Relaxed point defects in YSe2H (Pmn21)

Each is one defect in a periodic cell, named by the atoms that it adds and removes. Nearby atoms may have rearranged, and its site needn't be the most stable one. Unless it was free, the lattice is the bulk crystal's, which may come from another functional.

H in place of one Y atom (H13Se24Y11, charge -1, atomic moments summing to 0.6 μB), loosely relaxed in r2SCAN:
48
Lattice="0 6.3123 -7.0756 0 -6.3123 -7.0756 -12.7017 0 0" pbc="T T T"
Se -12.676 0.058 -11.763
Se -8.423 0.091 -11.841
Se -4.223 0.078 -11.832
H -8.385 -1.067 -10.888
H -4.245 -1.098 -10.89
Y -6.318 1.852 -10.689
Y -10.631 1.657 -10.563
Y -2.002 1.621 -10.479
H -12.67 -1.953 -10.369
Se -4.206 -3.083 -9.582
Se -4.176 3.241 -9.572
Se -8.474 3.255 -9.576
Se -8.455 -3.115 -9.546
Se -12.666 3.234 -9.48
Se -12.683 -3.081 -9.39
Se -10.512 -0.045 -8.279
Se -6.35 0.029 -8.326
Se -2.047 -0.098 -8.237
H -6.323 -5.166 -7.371
H -10.397 1.133 -7.372
H -6.352 1.192 -7.355
H -2.152 -5.169 -7.326
H -2.205 1.092 -7.347
Y -8.458 -1.712 -7.172
Y -4.216 -1.639 -7.215
Y -8.535 4.629 -7.149
Y -4.207 4.557 -7.121
Y -12.633 4.691 -7.024
H -10.551 -4.358 -6.861
H -0.951 -2.789 -6.249
Se -6.281 -3.161 -6.063
Se -6.369 3.105 -6.058
Se -10.607 -3.177 -5.964
Se -2.083 3.169 -6.007
Se -2.282 -3.333 -5.931
Se -10.562 3.172 -5.901
Se -8.451 0.032 -4.754
Se -4.216 0.076 -4.771
Se -12.688 0.088 -4.743
H -8.435 -1.14 -3.793
H -4.207 -1.097 -3.823
H -0.007 -1.03 -3.752
Y -6.335 1.803 -3.597
Y -2.043 1.765 -3.63
Y -10.616 1.67 -3.51
Se -10.593 -0.041 -1.196
Se -6.329 -0.025 -1.24
Se -2.099 -0.011 -1.224

One H vacancy (H23Se48Y24, charge -1), relaxed in r2SCAN:
95
Lattice="0 0 -14.1512 0 12.6247 -7.0756 12.7017 0 -7.0756" pbc="T T T"
H 8.451 11.524 -24.985
Se 8.451 9.549 -23.645
Se 10.581 6.264 -22.371
Se 6.327 12.568 -22.403
Se 10.578 12.57 -22.392
H 6.346 7.414 -21.435
H 10.556 7.44 -21.431
Y 8.471 4.541 -21.192
Y 4.219 10.831 -21.224
Y 8.455 10.877 -21.194
Se 10.56 3.06 -20.119
Se 2.116 9.399 -20.087
Se 6.344 9.403 -20.112
Se 10.553 9.446 -20.124
Se 8.47 0.06 -18.867
Se 8.458 6.371 -18.868
Se 4.255 6.391 -18.847
H 4.251 5.228 -17.893
H 8.472 5.213 -17.909
H 0 11.528 -17.89
H 4.252 11.524 -17.909
H 8.502 11.532 -17.896
Y 6.35 1.775 -17.667
Y 10.592 1.788 -17.653
Y 10.699 7.996 -17.734
Y 2.123 8.087 -17.636
Y 6.389 8.112 -17.645
Se 4.247 3.241 -16.575
Se 8.458 3.226 -16.561
Se 0.001 9.548 -16.567
Se 4.252 9.549 -16.569
Se 8.54 9.512 -16.588
Se 2.122 6.264 -15.295
Se 6.356 6.252 -15.316
Se 10.578 6.251 -15.3
Se 2.124 12.57 -15.316
Se 6.374 12.567 -15.327
Se 10.591 12.571 -15.303
H 6.325 1.105 -14.37
H 10.583 1.107 -14.359
H 2.147 7.44 -14.356
H 6.357 7.414 -14.36
H 2.119 1.109 -14.34
H 10.559 7.403 -14.336
Y 4.231 4.541 -14.116
Y 8.479 4.547 -14.111
Y 8.483 10.831 -14.149
Y 0 10.855 -14.104
Y 4.246 10.876 -14.118
Y 0.001 4.653 -13.931
Se 2.143 3.06 -13.043
Se 6.357 3.08 -13.042
Se 10.587 3.095 -13.01
Se 2.149 9.445 -13.049
Se 6.359 9.402 -13.037
Se 10.586 9.399 -13.012
Se -0.001 0.06 -11.779
Se 4.232 0.059 -11.791
Se 8.494 0.081 -11.763
Se 4.245 6.371 -11.792
Se 8.447 6.391 -11.771
Se 0 6.387 -11.744
H 4.231 5.213 -10.833
H 8.452 5.228 -10.818
H 4.201 11.532 -10.82
H 0.001 11.551 -10.8
Y 2.003 7.996 -10.658
Y 2.11 1.788 -10.577
Y 6.352 1.775 -10.591
Y 6.313 8.111 -10.57
Y 10.579 8.087 -10.56
Y 10.614 1.816 -10.541
Se 4.244 3.225 -9.485
Se 8.455 3.241 -9.499
Se 4.163 9.512 -9.512
Se 0.001 9.555 -9.489
Se 0.001 3.159 -9.446
Se 2.124 6.25 -8.224
Se 6.346 6.252 -8.24
Se 2.111 12.571 -8.227
H 2.119 1.106 -7.283
H 6.378 1.105 -7.294
H 10.584 1.11 -7.264
H 2.143 7.403 -7.261
Y 0 4.539 -7.065
Y 4.223 4.547 -7.035
Y 0 10.847 -7.041
Se 6.346 3.08 -5.966
Se 2.115 3.095 -5.935
Se 0 0.086 -4.684
Se 4.208 0.081 -4.687
Se 0 6.368 -4.68
H 0.001 5.214 -3.714
Y 2.088 1.816 -3.466
Se 0 3.259 -2.321
